Relaxed surfaces of CaPd2Na2 (I4/mmm)

Miller indices refer to the conventional cell with roughly a = 3.5 Å, c = 19.1 Å. A slab's termination, or an adsorbate's site, needn't be the most stable one. Unless it was free, the lattice is the bulk crystal's, which may come from another functional.

A (001) slab (2 Ca, 4 Na and 4 Pd atoms), relaxed in r2SCAN:
10
Lattice="3.417 0 0 0 3.417 0 0 0 31.7943" pbc="T T F"
Na 0 0 7.609
Pd 1.708 1.708 9.318
Ca 0 0 11.004
Pd 1.708 1.708 12.686
Na 0 0 14.426
Na 1.708 1.708 17.368
Pd 0 0 19.109
Ca 1.708 1.708 20.79
Pd 0 0 22.476
Na 1.708 1.708 24.185
